Relaxed point defects in SiC (P3m1)

Each is one defect in a periodic cell, named by the atoms that it adds and removes. Nearby atoms may have rearranged, and its site needn't be the most stable one. Unless it was free, the lattice is the bulk crystal's, which may come from another functional.

One interstitial Al atom (AlC90Si90, atomic moments summing to 0.2 μB), relaxed in r2SCAN:
181
Lattice="9.2341 0 0 4.6171 7.997 0 0 0 25.182" pbc="T T T"
Si 7.689 2.653 0.012
Si 6.144 5.329 0.012
Si 9.239 5.332 0.015
Si 12.306 5.352 0.014
Si 10.789 7.979 0.014
Si 13.827 7.981 0.012
Si 4.736 2.733 0.11
Si 10.649 2.749 0.115
Si 7.706 7.846 0.115
C 0.011 0.011 1.893
C 6.162 0.01 1.895
C 4.633 2.68 1.938
C 7.702 2.674 1.896
C 10.772 2.68 1.939
C 3.086 5.34 1.895
C 6.163 5.34 1.896
C 9.239 5.339 1.899
C 7.703 7.996 1.938
Si 3.087 1.789 2.529
Si 6.18 1.783 2.54
Si 9.232 1.784 2.54
Si 4.629 4.471 2.54
Si 7.705 4.455 2.528
Si 10.781 4.47 2.538
Si 6.155 7.114 2.54
Si 9.255 7.112 2.537
Si 12.325 7.123 2.524
C 3.097 1.8 4.422
C 6.176 1.798 4.43
C 9.249 1.798 4.429
C 4.634 4.469 4.43
C 7.712 4.465 4.425
C 10.792 4.47 4.429
C 6.171 7.13 4.43
C 9.256 7.13 4.428
C 12.33 7.131 4.422
Si 0.012 0.018 5.049
Si 3.093 0.019 5.043
Si 6.172 0.018 5.048
Si 1.553 2.686 5.043
Si 4.632 2.685 5.045
Si 7.709 2.685 5.049
Si 6.171 5.35 5.049
Si 3.092 5.353 5.049
Si 9.248 5.35 5.048
C 0.008 0.015 6.936
C 3.087 0.015 6.932
C 6.166 0.015 6.935
C 1.548 2.681 6.932
C 4.626 2.681 6.933
C 7.704 2.681 6.936
C 3.087 5.348 6.936
C 6.165 5.346 6.936
C 9.243 5.347 6.935
Si 1.545 0.902 7.559
Si 4.623 0.901 7.559
Si 7.701 0.901 7.561
Si 3.084 3.567 7.559
Si 6.162 3.567 7.561
Si 9.24 3.567 7.56
Si 4.623 6.233 7.562
Si 7.701 6.233 7.56
Si 10.779 6.233 7.561
C 1.539 0.897 9.453
C 4.618 0.897 9.453
C 7.696 0.897 9.455
C 3.079 3.563 9.453
C 6.157 3.563 9.454
C 9.235 3.563 9.454
C 4.618 6.228 9.455
C 7.696 6.229 9.454
C 10.774 6.229 9.455
Si 3.081 0.011 10.071
Si 6.159 0.011 10.072
Si 9.237 0.011 10.072
Si 4.62 2.676 10.071
Si 7.699 2.677 10.072
Si 10.776 2.676 10.071
Si 6.16 5.342 10.072
Si 9.237 5.342 10.072
Si 12.315 5.342 10.072
C 3.079 0.008 11.958
C 6.157 0.008 11.959
C 9.235 0.007 11.959
C 4.618 2.673 11.958
C 7.696 2.673 11.959
C 10.775 2.673 11.958
C 6.157 5.339 11.959
C 9.236 5.339 11.959
C 12.313 5.339 11.959
Si 3.081 1.786 12.584
Si 6.159 1.786 12.583
Si 9.237 1.786 12.583
Si 4.62 4.451 12.584
Si 7.698 4.452 12.583
Si 10.776 4.451 12.583
Si 6.159 7.117 12.584
Si 9.237 7.118 12.584
Si 12.315 7.117 12.585
C 3.08 1.782 14.479
C 6.158 1.782 14.478
C 9.237 1.782 14.477
C 4.62 4.447 14.478
C 7.697 4.447 14.476
C 10.776 4.447 14.477
C 6.159 7.113 14.478
C 9.237 7.113 14.477
C 12.314 7.113 14.48
Si 3.078 0.002 15.097
Si 6.154 0.002 15.097
Si 9.234 0.002 15.096
Si 4.616 2.667 15.097
Si 7.694 2.667 15.095
Si 10.773 2.667 15.097
Si 3.077 5.331 15.097
Si 6.155 5.333 15.095
Si 9.233 5.332 15.095
C 4.612 2.66 16.988
C 7.69 2.66 16.983
C 10.769 2.661 16.987
C 6.151 5.326 16.983
C 9.23 5.326 16.982
C 12.307 5.325 16.985
C 4.614 7.992 16.985
C 7.69 7.992 16.987
C 10.767 7.993 16.986
Si 1.532 0.881 17.606
Si 4.609 0.881 17.608
Si 7.688 0.88 17.604
Si 3.071 3.546 17.608
Si 6.15 3.547 17.604
Si 9.225 3.547 17.602
Si 4.609 6.212 17.603
Si 7.688 6.209 17.602
Si 10.766 6.212 17.603
C 1.525 0.874 19.507
C 4.604 0.874 19.51
C 7.682 0.872 19.49
C 3.065 3.54 19.51
C 6.146 3.541 19.494
C 9.217 3.542 19.491
C 4.602 6.206 19.49
C 7.682 6.201 19.49
C 10.763 6.207 19.49
Si 3.06 1.757 20.118
Si 6.151 1.763 20.118
Si 9.208 1.765 20.117
Si 4.611 4.431 20.118
Si 7.679 4.424 20.135
Si 10.745 4.431 20.116
Si 6.14 7.077 20.117
Si 9.217 7.076 20.116
Si 12.297 7.09 20.131
C 3.046 1.739 22.04
C 6.161 1.759 22.012
C 9.182 1.763 22.009
C 4.617 4.433 22.012
C 7.669 4.412 22.029
C 10.721 4.432 22.01
C 6.13 7.046 22.009
C 9.212 7.045 22.01
C 12.291 7.082 22.026
Si 1.385 0.786 22.579
Si 4.731 0.785 22.58
Si 3.057 3.686 22.579
Si 7.677 0.859 22.677
Si 6.141 3.533 22.673
Si 9.203 3.533 22.669
Si 4.593 6.201 22.676
Si 7.672 6.183 22.669
Si 10.763 6.202 22.673
Al 3.067 1.765 23.943
C 9.195 3.561 24.548
C 7.686 6.176 24.548
C 10.761 6.208 24.548
C 1.52 0.871 24.552
C 4.619 0.87 24.556
C 7.687 0.88 24.556
C 3.068 3.556 24.557
C 6.177 3.561 24.552
C 4.612 6.208 24.555

One interstitial Al atom (AlC90Si90, charge +2, atomic moments summing to 0.2 μB), relaxed in r2SCAN:
181
Lattice="9.2341 0 0 4.6171 7.997 0 0 0 25.182" pbc="T T T"
Si 3.073 0 0.009
Si 6.151 0 0.012
Si 9.229 0 0.009
Si 4.612 2.666 0.012
Si 7.69 2.665 0.012
Si 10.767 2.665 0.011
Si 6.151 5.331 0.01
Si 9.229 5.331 0.011
Si 12.307 5.331 0.012
C 3.075 0.004 1.889
C 6.153 0.004 1.891
C 9.231 0.005 1.889
C 4.614 2.67 1.891
C 7.692 2.67 1.891
C 10.77 2.67 1.891
C 6.153 5.336 1.89
C 9.231 5.336 1.89
C 12.309 5.336 1.891
Si 3.077 1.784 2.521
Si 6.155 1.784 2.52
Si 9.233 1.784 2.52
Si 4.616 4.45 2.521
Si 7.694 4.45 2.521
Si 10.772 4.45 2.521
Si 6.155 7.116 2.52
Si 9.233 7.116 2.52
Si 12.312 7.116 2.521
C 3.079 1.788 4.412
C 6.157 1.788 4.412
C 9.235 1.788 4.412
C 4.618 4.454 4.412
C 7.696 4.454 4.412
C 10.774 4.454 4.412
C 6.157 7.119 4.411
C 9.235 7.119 4.412
C 12.314 7.12 4.412
Si 3.076 0.009 5.027
Si 6.154 0.009 5.027
Si 9.233 0.009 5.027
Si 4.616 2.674 5.027
Si 7.693 2.674 5.027
Si 10.771 2.674 5.027
Si 6.154 5.341 5.027
Si 9.232 5.34 5.027
Si 12.311 5.34 5.027
C 3.076 0.012 6.919
C 6.155 0.012 6.919
C 9.233 0.012 6.919
C 4.616 2.677 6.919
C 7.693 2.677 6.919
C 10.772 2.677 6.919
C 6.154 5.344 6.92
C 9.233 5.343 6.919
C 12.311 5.343 6.919
Si 1.535 0.899 7.535
Si 4.613 0.898 7.534
Si 7.692 0.899 7.534
Si 3.074 3.565 7.534
Si 6.152 3.565 7.535
Si 9.23 3.564 7.534
Si 4.613 6.23 7.536
Si 7.691 6.23 7.535
Si 10.769 6.23 7.534
C 1.534 0.901 9.441
C 4.612 0.9 9.438
C 7.691 0.9 9.439
C 3.074 3.566 9.437
C 6.151 3.567 9.439
C 9.229 3.566 9.436
C 4.612 6.232 9.443
C 7.691 6.232 9.441
C 10.769 6.232 9.437
Si 3.076 0.015 10.039
Si 6.154 0.016 10.038
Si 9.232 0.015 10.041
Si 4.616 2.68 10.038
Si 7.692 2.681 10.038
Si 10.771 2.684 10.038
Si 6.155 5.346 10.041
Si 9.235 5.345 10.039
Si 12.308 5.345 10.04
C 6.155 0.02 11.938
C 4.618 2.682 11.939
C 7.692 2.683 11.939
C 10.772 2.689 11.941
C 9.237 5.347 11.942
C 12.308 5.348 11.944
C 3.079 0.019 11.956
C 9.232 0.02 11.959
C 6.155 5.348 11.96
Si 3.079 1.812 12.542
Si 9.235 1.813 12.543
Si 4.607 4.455 12.544
Si 7.709 4.456 12.543
Si 6.159 7.13 12.53
Si 9.248 7.122 12.543
Si 12.301 7.124 12.544
Si 6.157 1.798 12.559
Si 10.774 4.464 12.565
C 3.083 1.835 14.453
C 6.157 1.801 14.472
C 9.236 1.836 14.455
C 4.596 4.449 14.456
C 7.726 4.451 14.457
C 10.778 4.469 14.478
C 6.166 7.141 14.48
C 9.266 7.119 14.455
C 12.286 7.122 14.456
Si 3.209 0.098 14.987
Si 9.104 0.097 14.99
Si 6.156 5.205 14.987
Si 6.155 0.027 15.103
Si 4.622 2.683 15.102
Si 7.686 2.682 15.099
Si 10.777 2.701 15.098
Si 9.248 5.35 15.099
Si 12.307 5.351 15.102
Al 6.152 7.126 16.374
C 3.078 0.019 16.99
C 6.152 0.013 16.993
C 9.223 0.025 16.992
C 4.608 2.685 16.993
C 7.696 2.684 16.986
C 10.772 2.711 16.992
C 6.156 5.34 16.993
C 9.26 5.332 16.992
C 12.285 5.335 16.995
Si 4.636 0.914 17.641
Si 7.666 0.918 17.643
Si 6.155 3.536 17.643
Si 3.076 3.566 17.643
Si 9.221 3.561 17.649
Si 10.769 6.237 17.643
Si 1.51 1.044 17.749
Si 7.807 6.138 17.75
Si 4.492 6.163 17.738
C 4.602 0.886 19.512
C 7.688 0.885 19.514
C 3.068 3.554 19.518
C 6.145 3.557 19.515
C 9.226 3.555 19.521
C 10.763 6.22 19.518
C 1.53 0.899 19.561
C 4.599 6.213 19.556
C 7.696 6.214 19.563
Si 3.078 1.783 20.184
Si 6.142 1.771 20.163
Si 9.211 1.785 20.18
Si 4.602 4.422 20.183
Si 7.687 4.424 20.18
Si 10.761 4.44 20.169
Si 6.147 7.106 20.173
Si 9.237 7.111 20.183
Si 12.284 7.11 20.181
C 6.142 1.767 22.043
C 10.76 4.433 22.048
C 6.141 7.097 22.046
C 3.067 1.768 22.055
C 9.217 1.768 22.052
C 4.604 4.429 22.054
C 7.68 4.429 22.053
C 9.223 7.101 22.054
C 12.297 7.1 22.053
Si 1.527 0.882 22.685
Si 4.608 0.883 22.689
Si 7.682 0.882 22.688
Si 3.066 3.548 22.69
Si 6.146 3.544 22.689
Si 9.224 3.548 22.688
Si 4.605 6.212 22.686
Si 7.685 6.212 22.685
Si 10.763 6.212 22.689
C 1.531 0.886 24.559
C 4.61 0.886 24.562
C 7.686 0.886 24.562
C 6.148 3.55 24.562
C 3.069 3.552 24.563
C 9.226 3.552 24.562
C 4.609 6.217 24.56
C 7.687 6.216 24.559
C 10.765 6.217 24.562

One interstitial B atom (BC90Si90, charge +1), loosely relaxed in r2SCAN:
181
Lattice="9.2341 0 0 4.6171 7.997 0 0 0 25.182" pbc="T T T"
Si 4.615 2.665 0.019
Si 7.69 2.677 0.034
Si 10.776 2.677 0.033
Si 6.163 5.322 0.034
Si 9.234 5.332 0.02
Si 12.303 5.321 0.034
Si 7.705 7.994 0.033
Si 10.76 7.994 0.034
Si 13.849 7.996 0.026
C 0.001 0.002 1.897
C 3.081 0.001 1.903
C 6.155 0.001 1.903
C 1.541 2.669 1.903
C 4.618 2.668 1.896
C 7.696 2.669 1.903
C 3.077 5.331 1.904
C 6.159 5.332 1.903
C 9.234 5.332 1.898
Si 3.083 1.782 2.54
Si 6.158 1.782 2.54
Si 9.238 1.781 2.54
Si 4.621 4.444 2.54
Si 7.7 4.447 2.543
Si 10.775 4.447 2.544
Si 6.16 7.112 2.54
Si 9.237 7.111 2.543
Si 12.315 7.112 2.54
C 3.085 1.784 4.422
C 6.163 1.784 4.422
C 9.241 1.783 4.421
C 4.624 4.449 4.422
C 7.702 4.45 4.424
C 10.779 4.45 4.424
C 6.162 7.115 4.421
C 9.241 7.114 4.424
C 12.319 7.115 4.421
Si 0.004 0.004 5.052
Si 3.082 0.004 5.052
Si 6.16 0.004 5.052
Si 1.543 2.669 5.052
Si 4.621 2.669 5.052
Si 7.699 2.67 5.052
Si 3.082 5.336 5.052
Si 6.16 5.335 5.052
Si 9.238 5.335 5.055
C 0.001 0.002 6.929
C 3.079 0.002 6.929
C 6.158 0.002 6.929
C 1.541 2.667 6.929
C 4.618 2.667 6.93
C 7.696 2.667 6.929
C 3.079 5.333 6.929
C 6.157 5.333 6.929
C 9.236 5.333 6.931
Si 1.538 0.888 7.563
Si 4.616 0.888 7.563
Si 7.694 0.888 7.564
Si 3.077 3.554 7.564
Si 6.155 3.554 7.563
Si 9.233 3.553 7.564
Si 4.616 6.22 7.564
Si 7.694 6.22 7.563
Si 10.772 6.22 7.564
C 1.535 0.885 9.451
C 4.612 0.886 9.451
C 7.69 0.885 9.451
C 3.073 3.551 9.451
C 6.152 3.551 9.451
C 9.229 3.551 9.451
C 4.613 6.217 9.451
C 7.69 6.217 9.451
C 10.769 6.217 9.451
Si 3.076 -0.001 10.074
Si 6.154 0 10.074
Si 9.233 0 10.074
Si 4.616 2.665 10.075
Si 7.693 2.665 10.075
Si 10.771 2.665 10.074
Si 6.154 5.331 10.074
Si 9.232 5.331 10.073
Si 12.311 5.331 10.075
C 0.001 0.002 11.959
C 3.079 0.003 11.958
C 6.157 0.002 11.959
C 1.541 2.668 11.959
C 4.618 2.668 11.959
C 7.696 2.668 11.959
C 3.079 5.334 11.959
C 6.157 5.334 11.959
C 9.235 5.334 11.956
Si 3.082 1.782 12.588
Si 6.159 1.782 12.587
Si 9.238 1.782 12.586
Si 4.621 4.448 12.588
Si 7.7 4.448 12.585
Si 10.776 4.448 12.586
Si 6.16 7.113 12.587
Si 9.238 7.112 12.586
Si 12.316 7.113 12.587
C 3.086 1.785 14.483
C 6.163 1.785 14.483
C 9.242 1.785 14.481
C 4.624 4.451 14.483
C 7.704 4.451 14.478
C 10.778 4.452 14.479
C 6.164 7.116 14.481
C 9.241 7.114 14.479
C 12.319 7.116 14.481
Si 0.005 0.005 15.097
Si 3.085 0.003 15.097
Si 6.158 0.003 15.097
Si 1.543 2.674 15.097
Si 4.622 2.671 15.101
Si 7.701 2.674 15.097
Si 6.164 5.336 15.097
Si 9.238 5.336 15.103
Si 12.313 5.336 15.097
C 0.001 0.003 16.992
C 3.084 0 16.987
C 4.619 2.669 16.998
C 7.698 2.673 16.988
C 10.775 2.673 16.987
C 6.163 5.332 16.988
C 9.234 5.333 16.998
C 12.308 5.332 16.988
C 10.77 7.996 16.988
Si 1.547 0.894 17.59
Si 4.616 0.887 17.61
Si 7.684 0.894 17.591
Si 3.076 3.555 17.609
Si 6.158 3.556 17.609
Si 9.234 3.553 17.616
Si 4.615 6.208 17.59
Si 7.694 6.222 17.616
Si 10.771 6.22 17.617
C 1.568 0.905 19.473
C 4.613 0.888 19.514
C 7.655 0.904 19.471
C 9.234 3.532 19.52
C 3.075 3.551 19.514
C 6.154 3.553 19.515
C 4.611 6.176 19.469
C 7.678 6.231 19.52
C 10.778 6.224 19.522
Si 9.226 1.699 20.101
Si 3.076 1.775 20.113
Si 6.146 1.775 20.113
Si 4.611 4.433 20.112
Si 7.692 4.44 20.121
Si 10.764 4.439 20.12
Si 6.086 7.139 20.098
Si 9.227 7.101 20.119
Si 12.366 7.138 20.096
B 13.841 7.983 21.615
C 9.225 1.689 22.035
C 3.08 1.776 22.037
C 6.131 1.778 22.036
C 4.607 4.415 22.036
C 7.68 4.432 22.042
C 10.77 4.433 22.043
C 6.074 7.144 22.032
C 9.225 7.108 22.043
C 12.379 7.144 22.022
Si 4.609 0.884 22.674
Si 3.071 3.547 22.674
Si 6.149 3.548 22.674
Si 9.229 3.562 22.69
Si 7.699 6.21 22.69
Si 10.758 6.21 22.689
Si 1.618 0.934 22.753
Si 7.599 0.941 22.753
Si 4.613 6.105 22.754
C 1.539 0.888 24.59
C 4.613 0.886 24.563
C 7.685 0.889 24.59
C 9.231 3.547 24.568
C 3.074 3.551 24.563
C 6.152 3.551 24.562
C 4.613 6.209 24.591
C 7.687 6.221 24.568
C 10.774 6.22 24.568

One interstitial B atom (BC90Si90, charge -1), loosely relaxed in r2SCAN:
181
Lattice="9.2341 0 0 4.6171 7.997 0 0 0 25.182" pbc="T T T"
Si 4.621 2.662 0.015
Si 7.694 2.67 0.027
Si 10.763 2.662 0.014
Si 3.073 5.324 0.033
Si 6.166 5.321 0.03
Si 9.224 5.318 0.001
Si 4.617 7.992 0.019
Si 7.692 7.98 0.013
Si 10.77 7.989 0.03
C 3.085 0.008 1.901
C 6.156 0.007 1.908
C 9.236 0.006 1.9
C 1.545 2.675 1.901
C 4.619 2.672 1.9
C 7.696 2.674 1.908
C 3.08 5.335 1.909
C 6.159 5.335 1.909
C 9.24 5.341 1.902
Si 3.089 1.79 2.526
Si 6.156 1.787 2.524
Si 9.24 1.788 2.515
Si 4.62 4.45 2.525
Si 7.702 4.455 2.521
Si 10.782 4.456 2.53
Si 6.161 7.12 2.516
Si 9.243 7.121 2.53
Si 12.315 7.118 2.521
C 3.089 1.8 4.423
C 6.168 1.801 4.423
C 9.246 1.801 4.417
C 4.629 4.466 4.424
C 7.708 4.466 4.422
C 10.783 4.465 4.426
C 6.168 7.132 4.418
C 9.245 7.13 4.427
C 12.323 7.131 4.422
Si 3.086 0.019 5.037
Si 6.164 0.019 5.037
Si 9.243 0.02 5.032
Si 4.624 2.684 5.037
Si 7.704 2.685 5.035
Si 10.781 2.685 5.037
Si 12.32 5.35 5.037
Si 6.165 5.351 5.035
Si 9.242 5.351 5.041
C 3.081 0.013 6.929
C 6.16 0.014 6.929
C 9.238 0.013 6.925
C 4.621 2.679 6.929
C 7.699 2.679 6.927
C 10.776 2.678 6.929
C 6.16 5.344 6.928
C 9.238 5.344 6.932
C 12.316 5.345 6.929
Si 1.539 0.899 7.553
Si 4.618 0.899 7.554
Si 7.697 0.899 7.553
Si 3.079 3.564 7.554
Si 6.158 3.565 7.554
Si 9.235 3.564 7.555
Si 4.619 6.231 7.553
Si 7.696 6.23 7.555
Si 10.774 6.231 7.555
C 1.536 0.893 9.448
C 4.614 0.893 9.45
C 7.692 0.893 9.449
C 3.075 3.559 9.45
C 6.153 3.559 9.45
C 4.614 6.224 9.448
C 7.692 6.224 9.45
C 9.231 3.559 9.45
C 10.771 6.224 9.45
Si 3.077 0.007 10.069
Si 6.156 0.007 10.07
Si 9.234 0.007 10.069
Si 4.617 2.673 10.07
Si 7.695 2.672 10.069
Si 10.773 2.672 10.069
Si 6.155 5.339 10.07
Si 9.233 5.338 10.07
Si 12.313 5.339 10.071
C 3.081 0.007 11.955
C 6.157 0.007 11.956
C 9.236 0.007 11.954
C 4.619 2.673 11.956
C 7.697 2.673 11.955
C 10.775 2.673 11.955
C 6.159 5.339 11.955
C 9.236 5.339 11.954
C 12.313 5.338 11.957
Si 3.082 1.786 12.588
Si 6.161 1.786 12.588
Si 9.239 1.786 12.587
Si 4.622 4.452 12.588
Si 7.7 4.452 12.588
Si 10.776 4.451 12.589
Si 6.161 7.117 12.587
Si 9.238 7.116 12.589
Si 12.317 7.118 12.587
C 3.086 1.785 14.478
C 6.163 1.784 14.478
C 9.241 1.785 14.477
C 4.624 4.451 14.479
C 7.703 4.451 14.476
C 10.778 4.451 14.477
C 6.163 7.115 14.477
C 9.241 7.114 14.477
C 12.319 7.116 14.477
Si 0.005 0.004 15.105
Si 3.083 0.003 15.105
Si 6.158 0.002 15.105
Si 1.542 2.672 15.104
Si 4.621 2.67 15.108
Si 7.7 2.672 15.104
Si 6.163 5.335 15.104
Si 9.237 5.335 15.112
Si 12.312 5.335 15.105
C 4.618 2.665 16.992
C 7.697 2.668 16.984
C 10.772 2.668 16.984
C 6.161 5.327 16.984
C 9.232 5.328 16.997
C 12.306 5.327 16.983
C 4.617 7.994 16.989
C 7.7 7.992 16.985
C 10.769 7.991 16.984
Si 1.546 0.888 17.604
Si 4.616 0.884 17.619
Si 7.681 0.888 17.605
Si 6.156 3.549 17.623
Si 9.233 3.547 17.631
Si 3.075 3.55 17.619
Si 4.613 6.201 17.604
Si 7.691 6.217 17.632
Si 10.771 6.215 17.63
C 1.564 0.895 19.473
C 4.61 0.878 19.508
C 7.651 0.893 19.471
C 3.073 3.541 19.509
C 6.152 3.542 19.513
C 9.231 3.523 19.52
C 4.607 6.161 19.466
C 7.673 6.223 19.521
C 10.778 6.216 19.519
Si 9.222 1.684 20.123
Si 3.074 1.764 20.129
Si 6.141 1.763 20.132
Si 4.607 4.42 20.132
Si 7.687 4.43 20.143
Si 10.763 4.43 20.138
Si 6.071 7.13 20.125
Si 9.226 7.09 20.137
Si 12.371 7.13 20.126
B 4.609 7.973 21.628
C 9.218 1.659 22.037
C 3.083 1.76 22.032
C 6.121 1.756 22.041
C 4.599 4.397 22.041
C 7.673 4.412 22.043
C 10.769 4.415 22.04
C 6.067 7.122 22.037
C 9.225 7.092 22.04
C 12.363 7.119 22.038
Si 4.595 0.859 22.687
Si 3.056 3.524 22.685
Si 6.146 3.531 22.683
Si 9.236 3.559 22.716
Si 7.725 6.197 22.718
Si 10.72 6.179 22.71
Si 1.632 0.913 22.766
Si 7.59 0.911 22.759
Si 4.605 6.1 22.759
C 1.54 0.878 24.594
C 4.613 0.875 24.571
C 7.683 0.879 24.592
C 3.074 3.544 24.57
C 6.15 3.544 24.564
C 9.228 3.537 24.579
C 4.611 6.205 24.594
C 7.688 6.204 24.582
C 10.772 6.208 24.583

One interstitial B atom (BC90Si90, atomic moments summing to 0.3 μB), loosely relaxed in r2SCAN:
181
Lattice="9.2341 0 0 4.6171 7.997 0 0 0 25.182" pbc="T T T"
Si 4.618 2.664 0.016
Si 7.692 2.674 0.03
Si 10.769 2.67 0.023
Si 6.165 5.322 0.031
Si 9.229 5.326 0.01
Si 12.305 5.324 0.033
Si 4.616 7.995 0.021
Si 7.698 7.988 0.023
Si 10.765 7.993 0.032
C 0.002 0.005 1.898
C 3.083 0.005 1.903
C 6.156 0.005 1.907
C 1.543 2.673 1.902
C 4.619 2.671 1.898
C 7.696 2.673 1.905
C 3.079 5.334 1.906
C 6.16 5.334 1.906
C 9.238 5.337 1.9
Si 3.086 1.786 2.532
Si 6.158 1.785 2.531
Si 9.239 1.785 2.528
Si 4.621 4.448 2.532
Si 7.701 4.451 2.533
Si 10.778 4.452 2.536
Si 6.161 7.116 2.528
Si 9.24 7.116 2.536
Si 12.316 7.115 2.53
C 3.087 1.791 4.422
C 6.165 1.791 4.422
C 9.243 1.791 4.42
C 4.626 4.456 4.422
C 7.705 4.457 4.424
C 10.781 4.456 4.425
C 6.165 7.122 4.42
C 9.243 7.121 4.426
C 12.321 7.122 4.421
Si 0.006 0.01 5.042
Si 3.084 0.01 5.044
Si 6.162 0.01 5.044
Si 1.545 2.675 5.044
Si 4.622 2.676 5.044
Si 7.701 2.676 5.043
Si 3.084 5.341 5.044
Si 6.162 5.342 5.043
Si 9.24 5.341 5.047
C 3.08 0.005 6.929
C 6.158 0.006 6.929
C 9.236 0.006 6.927
C 4.619 2.671 6.929
C 7.697 2.671 6.928
C 10.775 2.671 6.929
C 6.159 5.337 6.928
C 9.236 5.337 6.932
C 12.314 5.337 6.929
Si 1.538 0.892 7.558
Si 4.616 0.892 7.559
Si 7.695 0.892 7.558
Si 3.078 3.557 7.558
Si 6.156 3.558 7.558
Si 9.234 3.557 7.559
Si 4.617 6.223 7.557
Si 7.694 6.223 7.559
Si 10.773 6.223 7.559
C 1.535 0.888 9.45
C 7.691 0.888 9.449
C 6.152 3.554 9.45
C 4.613 6.219 9.449
C 4.613 0.888 9.451
C 3.074 3.554 9.45
C 9.23 3.553 9.45
C 7.691 6.219 9.451
C 10.769 6.219 9.451
Si 3.076 0.002 10.072
Si 6.155 0.002 10.072
Si 9.233 0.002 10.071
Si 4.616 2.668 10.071
Si 7.694 2.667 10.071
Si 10.772 2.667 10.071
Si 6.154 5.333 10.072
Si 9.233 5.333 10.071
Si 12.311 5.333 10.072
C 0.002 0.004 11.956
C 3.08 0.004 11.957
C 6.157 0.004 11.957
C 1.541 2.669 11.957
C 4.619 2.669 11.957
C 7.696 2.669 11.957
C 3.079 5.335 11.957
C 6.158 5.335 11.957
C 9.235 5.335 11.955
Si 3.082 1.783 12.587
Si 6.16 1.783 12.587
Si 9.238 1.783 12.587
Si 4.621 4.448 12.587
Si 7.7 4.449 12.587
Si 10.776 4.449 12.587
Si 6.16 7.114 12.587
Si 9.238 7.113 12.587
Si 12.316 7.114 12.586
C 3.086 1.785 14.48
C 6.163 1.784 14.48
C 9.242 1.785 14.479
C 4.624 4.45 14.48
C 7.703 4.451 14.477
C 10.778 4.451 14.477
C 6.164 7.116 14.479
C 9.241 7.113 14.477
C 12.319 7.116 14.478
Si 0.004 0.005 15.102
Si 3.084 0.003 15.101
Si 6.158 0.002 15.101
Si 1.543 2.673 15.101
Si 4.622 2.671 15.104
Si 7.701 2.673 15.101
Si 6.163 5.336 15.101
Si 9.237 5.335 15.108
Si 12.313 5.335 15.1
C 0.001 0.001 16.99
C 4.619 2.667 16.994
C 7.697 2.671 16.986
C 10.774 2.671 16.986
C 6.162 5.33 16.986
C 9.233 5.331 16.997
C 12.307 5.33 16.985
C 7.7 7.995 16.986
C 10.769 7.994 16.985
Si 1.547 0.892 17.598
Si 4.616 0.886 17.615
Si 7.682 0.891 17.598
Si 3.076 3.553 17.615
Si 6.157 3.553 17.617
Si 9.234 3.551 17.625
Si 4.614 6.205 17.598
Si 7.693 6.22 17.625
Si 10.771 6.218 17.624
C 1.566 0.901 19.474
C 4.612 0.884 19.511
C 7.653 0.9 19.47
C 3.074 3.547 19.511
C 6.153 3.549 19.514
C 9.233 3.528 19.52
C 4.609 6.17 19.467
C 7.676 6.228 19.521
C 10.778 6.221 19.52
Si 9.224 1.691 20.115
Si 3.076 1.771 20.122
Si 6.143 1.77 20.123
Si 4.609 4.428 20.122
Si 7.69 4.436 20.133
Si 10.763 4.436 20.129
Si 6.079 7.136 20.115
Si 9.227 7.097 20.13
Si 12.368 7.135 20.113
B 13.839 7.978 21.625
C 9.222 1.678 22.038
C 3.082 1.771 22.035
C 6.126 1.77 22.039
C 4.603 4.409 22.038
C 7.676 4.425 22.043
C 10.77 4.426 22.041
C 6.072 7.135 22.036
C 9.226 7.102 22.043
C 12.371 7.135 22.031
Si 4.601 0.874 22.68
Si 3.064 3.538 22.68
Si 6.148 3.542 22.679
Si 9.233 3.564 22.704
Si 7.712 6.207 22.705
Si 10.739 6.197 22.699
Si 1.624 0.927 22.76
Si 7.596 0.929 22.757
Si 4.61 6.106 22.757
C 1.54 0.884 24.593
C 4.613 0.881 24.567
C 7.683 0.885 24.592
C 3.074 3.548 24.566
C 6.151 3.548 24.563
C 9.23 3.543 24.575
C 4.612 6.208 24.593
C 7.688 6.214 24.577
C 10.773 6.215 24.576
